Relaxed structures: C2/m Ni3Sn4(100) on Im-3m W(110)

3 cells of Ni3Sn4(100) on 9 of W(110), with [001] along [1-13]; the film is strained by +2.4% and −1.6% in the plane and −0.2% along its normal. The learned potential PET-MAD placed the film on the substrate, for up to three pairs of terminations. DFT then relaxed up to 6 Å on each side of the interface, with the rest of the substrate held and the rest of the film rigid, and the same atoms of each slab alone.

The interface (18 Ni, 24 Sn and 54 W atoms), relaxed in r2SCAN+rVV10:
96
Lattice="0.9119 5.1584 0 -11.8545 2.5792 0 0 0 38.4" pbc="T T F"
W -4.558 1.292 7.555
W -1.823 1.292 7.555
W -10.942 3.872 7.555
W -8.206 3.872 7.555
W -5.47 3.872 7.555
W -2.735 3.871 7.555
W 0.001 3.872 7.555
W -9.118 6.451 7.555
W -6.382 6.451 7.555
W 0.001 0.001 9.706
W -9.118 2.58 9.706
W -6.382 2.58 9.706
W -3.646 2.58 9.706
W -0.911 2.58 9.706
W -10.029 5.16 9.706
W -7.294 5.16 9.706
W -4.558 5.16 9.706
W -1.822 5.16 9.706
W -4.559 1.29 11.934
W -1.824 1.29 11.934
W -10.943 3.869 11.934
W -8.207 3.869 11.934
W -5.471 3.869 11.934
W -2.736 3.869 11.934
W 0 3.869 11.934
W -9.119 6.448 11.934
W -6.383 6.448 11.934
W -9.116 2.578 14.165
W -6.378 2.578 14.175
W -3.648 2.581 14.179
W -0.914 2.577 14.168
W -10.024 5.153 14.16
W -7.285 5.153 14.168
W -4.561 5.16 14.174
W -1.831 5.159 14.165
W 0.905 5.157 14.165
W -4.543 1.304 16.423
W -1.834 1.281 16.422
W -10.95 3.847 16.4
W -8.198 3.867 16.412
W -5.467 3.867 16.433
W -2.746 3.859 16.407
W -0.006 3.862 16.375
W -9.112 6.45 16.366
W -6.372 6.463 16.408
W -10.008 5.173 18.515
W -9.167 2.55 18.628
W -6.4 2.568 18.648
W -0.907 2.565 18.581
W -1.835 5.128 18.587
W 0.9 5.117 18.624
W -7.272 5.213 18.588
W -4.539 5.188 18.587
W -3.657 2.558 18.724
Ni -8.184 3.84 20.403
Ni -11.097 4.117 20.407
Ni -1.792 1.176 20.549
Sn -5.656 4.387 20.963
Sn -1.486 3.744 21.07
Sn -9.412 6.014 21.062
Sn -4.251 1.335 21.458
Sn -7.901 2.136 22.165
Sn -0.112 0.402 22.398
Ni -3.645 3.874 22.578
Ni 0.365 2.939 22.792
Ni -7.495 4.747 22.756
Ni -5.2 5.803 23.3
Ni -1.372 4.818 23.465
Ni -9.22 6.624 23.56
Sn -2.002 2.288 23.891
Sn -5.696 3.162 23.966
Sn -9.644 4.037 23.98
Sn -3.398 5.029 25.056
Sn -7.287 5.84 25.139
Sn 0.536 4.082 25.179
Ni -2.036 0.778 25.949
Ni -5.987 1.638 25.949
Ni -9.939 2.498 25.949
Sn 0.21 1.695 26.822
Sn -3.742 2.555 26.822
Sn -7.693 3.414 26.822
Sn -1.35 4.47 27.992
Sn -5.301 5.33 27.992
Sn -9.253 6.189 27.992
Ni -1.837 1.858 28.435
Ni -5.788 2.718 28.435
Ni -9.74 3.577 28.435
Ni 0.418 2.937 29.163
Ni -3.533 3.797 29.163
Ni -7.485 4.657 29.163
Sn -0.06 0.315 29.95
Sn -4.011 1.174 29.95
Sn -7.963 2.034 29.95
Sn -1.633 2.937 30.876
Sn -5.584 3.797 30.876
Sn -9.536 4.657 30.876

The strained slab of C2/m Ni3Sn4(100) alone (18 Ni and 24 Sn atoms), relaxed in r2SCAN+rVV10:
42
Lattice="0.9119 5.1584 0 -11.8545 2.5792 0 0 0 24" pbc="T T F"
Ni -7.636 3.999 6.753
Sn -1.566 4.215 7.059
Sn -9.38 5.851 7.126
Sn -5.297 4.4 7.275
Ni -1.916 1.875 7.939
Ni -9.649 3.432 7.953
Sn -7.713 1.907 8.197
Sn -4.224 1.236 8.334
Sn -0.113 0.261 8.356
Ni 0.381 2.849 8.86
Ni -3.526 3.723 9.025
Ni -7.565 4.66 9.086
Ni -1.319 4.848 9.79
Ni -5.281 5.652 9.783
Ni -9.239 6.592 9.776
Sn -5.784 3.119 10.286
Sn -1.763 2.314 10.365
Sn -9.714 4.047 10.357
Sn 0.59 4.121 11.421
Sn -3.368 4.989 11.425
Sn -7.328 5.856 11.435
Ni -2.032 0.772 12.291
Ni -5.984 1.631 12.291
Ni -9.935 2.491 12.291
Sn 0.214 1.688 13.164
Sn -3.738 2.548 13.164
Sn -7.689 3.408 13.164
Sn -1.346 4.463 14.335
Sn -5.297 5.323 14.335
Sn -9.249 6.183 14.335
Ni -1.833 1.851 14.777
Ni -5.784 2.711 14.777
Ni -9.736 3.571 14.777
Ni 0.422 2.93 15.506
Ni -3.53 3.79 15.506
Ni -7.481 4.65 15.506
Sn -0.056 0.308 16.292
Sn -4.008 1.168 16.292
Sn -7.959 2.027 16.292
Sn -1.629 2.93 17.218
Sn -5.581 3.79 17.218
Sn -9.532 4.65 17.218

The interface (18 Ni, 24 Sn and 54 W atoms), relaxed in r2SCAN+rVV10:
96
Lattice="0.9119 5.1584 0 -11.8545 2.5792 0 0 0 38.4" pbc="T T F"
W -4.558 1.292 7.459
W -1.823 1.292 7.459
W -10.942 3.872 7.459
W -8.206 3.872 7.459
W -5.47 3.872 7.459
W -2.735 3.871 7.459
W 0.001 3.872 7.459
W -9.118 6.451 7.459
W -6.382 6.451 7.459
W 0.001 0.001 9.611
W -9.118 2.58 9.611
W -6.382 2.58 9.611
W -3.646 2.58 9.611
W -0.911 2.58 9.611
W -10.029 5.16 9.611
W -7.294 5.16 9.611
W -4.558 5.16 9.611
W -1.822 5.16 9.611
W -4.559 1.29 11.838
W -1.824 1.29 11.838
W -10.943 3.869 11.838
W -8.207 3.869 11.838
W -5.471 3.869 11.838
W -2.736 3.869 11.838
W 0 3.869 11.838
W -9.119 6.448 11.838
W -6.383 6.448 11.838
W -0.002 0 14.073
W -9.12 2.579 14.068
W -6.378 2.579 14.078
W -3.647 2.579 14.07
W -0.913 2.578 14.072
W -10.036 5.16 14.081
W -7.297 5.161 14.068
W -4.558 5.159 14.069
W -1.824 5.158 14.082
W -4.558 1.283 16.319
W -1.832 1.281 16.314
W -10.946 3.872 16.315
W -8.205 3.875 16.29
W -5.465 3.874 16.302
W -2.732 3.873 16.311
W -0.006 3.874 16.317
W -9.134 6.438 16.314
W -6.374 6.457 16.309
W -9.107 2.583 18.451
W -6.343 2.637 18.509
W -3.656 2.583 18.499
W -0.902 2.578 18.499
W -10.057 5.127 18.548
W -7.3 5.148 18.489
W 0.88 5.147 18.524
W -4.558 5.171 18.526
W -1.832 5.146 18.582
Ni -8.252 3.802 20.427
Ni -4.382 1.318 20.585
Ni -0.142 3.714 20.661
Sn -6.163 6.391 20.773
Sn -9.39 6.928 20.769
Sn -1.531 1.255 20.915
Sn -3.162 3.864 20.953
Sn -10.172 4.514 22.117
Sn -6.496 3.861 22.274
Sn -0.18 4.564 23.219
Sn -3.881 5.733 23.188
Ni -0.517 1.986 23.379
Sn -7.957 6.54 23.426
Ni -4.406 3.178 23.551
Ni -8.421 3.947 23.971
Ni -6.094 5.008 24.626
Ni -10.208 5.752 24.639
Ni -2.245 4.129 24.69
Sn -2.618 1.583 24.959
Sn -10.724 3.237 25.04
Sn -6.531 2.433 25.109
Sn -0.308 3.426 26.296
Sn -4.26 4.285 26.296
Sn -8.211 5.145 26.296
Ni -2.004 5.224 27.101
Ni -5.956 6.084 27.101
Ni -9.908 6.943 27.101
Sn -0.664 0.998 27.923
Sn -4.616 1.858 27.923
Sn -8.567 2.718 27.923
Sn -2.212 3.825 29.252
Sn -6.164 4.685 29.252
Sn -10.115 5.545 29.252
Ni -2.701 1.22 29.537
Ni -6.652 2.079 29.537
Ni -10.604 2.939 29.537
Ni -0.465 2.26 30.201
Ni -4.417 3.12 30.201
Ni -8.368 3.98 30.201
Sn 0.034 4.939 30.992
Sn -3.917 5.799 30.992
Sn -7.869 6.658 30.992

The strained slab of C2/m Ni3Sn4(100) alone (18 Ni and 24 Sn atoms), relaxed in r2SCAN+rVV10:
42
Lattice="0.9119 5.1584 0 -11.8545 2.5792 0 0 0 24" pbc="T T F"
Sn -2.062 5.621 6.758
Sn -6.013 6.48 6.758
Sn -9.965 7.34 6.758
Ni -0.743 1.226 7.669
Ni -4.695 2.086 7.669
Ni -8.646 2.946 7.669
Sn -2.408 3.147 8.333
Sn -6.36 4.006 8.333
Sn -10.311 4.866 8.333
Sn -0.052 4.851 9.564
Sn -4.003 5.71 9.564
Sn -7.955 6.57 9.564
Ni -0.518 2.307 10.027
Ni -4.47 3.167 10.027
Ni -8.421 4.027 10.027
Ni -2.227 4.179 10.879
Ni -6.178 5.039 10.879
Ni -10.13 5.898 10.879
Sn -2.688 1.629 11.335
Sn -6.639 2.489 11.335
Sn -10.591 3.349 11.335
Sn -0.317 3.462 12.542
Sn -4.269 4.321 12.542
Sn -8.22 5.181 12.542
Ni -2.013 5.26 13.347
Ni -5.965 6.119 13.347
Ni -9.916 6.979 13.347
Sn -0.673 1.034 14.17
Sn -4.624 1.894 14.17
Sn -8.576 2.754 14.17
Sn -2.221 3.861 15.498
Sn -6.172 4.721 15.498
Sn -10.124 5.581 15.498
Ni -2.71 1.256 15.784
Ni -6.661 2.115 15.784
Ni -10.613 2.975 15.784
Ni -0.474 2.296 16.447
Ni -4.425 3.156 16.447
Ni -8.377 4.016 16.447
Sn 0.026 4.975 17.238
Sn -3.926 5.834 17.238
Sn -7.877 6.694 17.238

The interface (18 Ni, 24 Sn and 54 W atoms), relaxed in r2SCAN+rVV10:
96
Lattice="0.9119 5.1584 0 -11.8545 2.5792 0 0 0 38.4" pbc="T T F"
W -4.558 1.292 7.338
W -1.823 1.292 7.338
W -10.942 3.872 7.338
W -8.206 3.872 7.338
W -5.47 3.872 7.338
W -2.735 3.871 7.338
W 0.001 3.872 7.338
W -9.118 6.451 7.338
W -6.382 6.451 7.338
W 0.001 0.001 9.489
W -9.118 2.58 9.489
W -6.382 2.58 9.489
W -3.646 2.58 9.489
W -0.911 2.58 9.489
W -10.029 5.16 9.489
W -7.294 5.16 9.489
W -4.558 5.16 9.489
W -1.822 5.16 9.489
W -4.559 1.29 11.717
W -1.824 1.29 11.717
W -10.943 3.869 11.717
W -8.207 3.869 11.717
W -5.471 3.869 11.717
W -2.736 3.869 11.717
W 0 3.869 11.717
W -9.119 6.448 11.717
W -6.383 6.448 11.717
W -9.112 2.574 13.946
W -3.65 2.588 13.949
W -0.915 2.585 13.949
W -10.936 7.735 13.949
W -6.382 2.581 13.96
W -10.032 5.155 13.954
W -7.292 5.158 13.959
W -4.559 5.164 13.958
W -1.817 5.166 13.953
W -4.556 1.298 16.18
W -1.811 1.296 16.177
W -10.943 3.864 16.17
W -8.197 3.872 16.188
W -5.477 3.877 16.208
W -2.716 3.907 16.186
W 0.003 3.873 16.201
W -9.129 6.418 16.187
W -6.376 6.446 16.211
W -9.142 2.53 18.303
W -3.603 2.638 18.287
W -0.91 2.609 18.382
W -10.062 5.107 18.424
W -7.297 5.139 18.445
W -4.577 5.181 18.417
W -10.916 7.713 18.404
W -6.393 2.567 18.458
W -1.772 5.223 18.459
Ni -2.986 4.122 20.294
Ni -9.047 6.313 20.274
Ni -0.047 3.796 20.509
Sn -4.372 1.656 20.674
Sn -8.412 3.505 20.728
Sn -0.559 1.216 20.801
Sn -5.668 4.642 21.088
Ni -6.471 2.247 22.005
Ni -10.561 2.612 22.141
Ni -2.644 0.582 22.19
Sn -10.19 5.253 22.407
Sn -2.082 3.245 22.453
Sn -8.536 1.89 23.549
Sn -3.872 6.179 23.647
Sn 0.2 5.244 23.784
Ni -2.44 1.88 24.481
Ni -6.368 2.807 24.512
Ni -10.307 3.68 24.459
Sn -8.042 4.633 25.231
Sn -0.177 2.822 25.345
Sn -4.122 3.733 25.271
Sn -1.738 5.567 26.468
Sn -5.689 6.427 26.468
Sn -9.641 7.287 26.468
Ni -2.212 2.998 26.981
Ni -6.164 3.858 26.981
Ni -10.115 4.718 26.981
Ni 0.038 4.027 27.746
Ni -3.914 4.886 27.746
Ni -7.865 5.746 27.746
Sn -0.433 1.468 28.287
Sn -4.385 2.328 28.287
Sn -8.336 3.188 28.287
Sn -2.019 4.068 29.506
Sn -5.971 4.927 29.506
Sn -9.922 5.787 29.506
Ni 0.262 5.081 30.157
Ni -3.69 5.941 30.157
Ni -7.641 6.8 30.157
Sn -2.364 1.537 31.069
Sn -6.316 2.397 31.069
Sn -10.267 3.256 31.069

The strained slab of C2/m Ni3Sn4(100) alone (18 Ni and 24 Sn atoms), relaxed in r2SCAN+rVV10:
42
Lattice="0.9119 5.1584 0 -11.8545 2.5792 0 0 0 24" pbc="T T F"
Sn -0.472 1.402 6.859
Sn -4.423 2.262 6.859
Sn -8.375 3.122 6.859
Ni 0.014 4.078 7.533
Ni -3.938 4.938 7.533
Ni -7.889 5.798 7.533
Ni -2.618 0.829 8.206
Ni -6.569 1.689 8.206
Ni -10.521 2.549 8.206
Sn -2.179 3.407 8.509
Sn -6.131 4.266 8.509
Sn -10.082 5.126 8.509
Sn 0.205 5.305 9.846
Sn -3.746 6.164 9.846
Sn -7.698 7.024 9.846
Ni -2.397 1.961 10.618
Ni -6.348 2.821 10.618
Ni -10.3 3.681 10.618
Sn -0.142 2.896 11.461
Sn -4.093 3.755 11.461
Sn -8.045 4.615 11.461
Sn -1.716 5.604 12.635
Sn -5.667 6.464 12.635
Sn -9.619 7.324 12.635
Ni -2.19 3.035 13.149
Ni -6.141 3.895 13.149
Ni -10.093 4.755 13.149
Ni 0.06 4.064 13.913
Ni -3.891 4.923 13.913
Ni -7.843 5.783 13.913
Sn -0.411 1.505 14.455
Sn -4.362 2.365 14.455
Sn -8.314 3.224 14.455
Sn -1.997 4.105 15.674
Sn -5.948 4.964 15.674
Sn -9.9 5.824 15.674
Ni 0.284 5.118 16.325
Ni -3.668 5.977 16.325
Ni -7.619 6.837 16.325
Sn -2.342 1.574 17.237
Sn -6.293 2.434 17.237
Sn -10.245 3.293 17.237
